Relaxed point defects in MgZn3O4 (P-43m)

Each is one defect in a periodic cell, named by the atoms that it adds and removes. Nearby atoms may have rearranged, and its site needn't be the most stable one. Unless it was free, the lattice is the bulk crystal's, which may come from another functional.

O in place of one Zn atom (Mg9O37Zn26, charge +2), loosely relaxed in r2SCAN:
72
Lattice="0 -4.5527 -9.1054 -9.1054 0 4.5527 -4.5527 9.1054 0" pbc="T T T"
Mg -0.012 -4.531 -9.073
O -3.423 1.133 -7.976
O -5.682 3.427 -7.963
Zn -6.82 4.577 -6.855
Zn -4.547 -2.276 -6.837
Zn -2.311 0.016 -6.817
Zn -4.553 2.279 -6.828
O -5.687 -3.424 -5.705
O -7.97 -1.134 -5.702
O -3.419 -1.135 -5.684
O -5.683 1.13 -5.682
O -7.967 3.445 -5.707
O -3.411 3.427 -5.689
O -5.763 5.647 -5.62
Zn -6.813 -2.259 -4.594
Mg -9.081 0.012 -4.586
Mg -4.529 0.007 -4.568
Zn -11.386 2.277 -4.556
Zn -6.819 2.305 -4.587
Mg -4.539 4.539 -4.551
Mg -9.106 4.563 -4.56
Zn -2.301 -2.275 -4.538
Zn -2.285 2.288 -4.543
O -7.858 -3.43 -3.442
O -1.144 -1.151 -3.4
O -10.279 -1.06 -3.431
O -5.663 -1.14 -3.431
O -3.409 1.124 -3.412
O -7.986 1.151 -3.436
O -10.236 3.425 -3.43
O -5.671 3.402 -3.417
O -7.977 5.674 -3.411
Zn -6.699 0.136 -2.452
Zn -9.117 2.296 -2.271
Zn -4.524 2.274 -2.268
Zn -11.364 4.537 -2.269
Zn -6.817 4.541 -2.277
Zn -9.075 6.827 -2.265
O -8.974 -2.064 -2.168
Zn -2.282 0.001 -2.239
Zn -4.572 6.828 -2.228
O -8.234 -1.317 -1.405
O -3.42 -1.136 -1.11
O -10.251 1.139 -1.145
O -5.704 1.107 -1.135
O -1.117 1.143 -1.122
O -7.966 3.412 -1.14
O -3.393 3.405 -1.107
O -10.221 5.678 -1.127
O -5.683 5.663 -1.117
Mg -9.218 0.026 0.035
Mg -4.556 -0.006 0.003
Zn -6.837 2.277 0.004
Zn -2.246 2.265 0.023
Mg -9.073 4.534 0.003
Mg -4.551 4.538 0.01
Zn -6.817 6.822 0.008
Zn -11.259 6.664 0.137
O -7.991 1.088 1.085
O -3.424 1.132 1.117
O -10.231 3.425 1.125
O -5.687 3.406 1.128
O -7.975 5.69 1.134
O -10.274 7.979 1.12
O -12.544 5.685 1.151
Zn -6.863 0.005 2.29
Zn -9.099 2.271 2.262
Zn -11.366 4.529 2.291
Zn -6.817 4.555 2.263
Zn -9.089 6.829 2.276
O -10.24 5.695 3.413
O -12.54 7.989 3.449
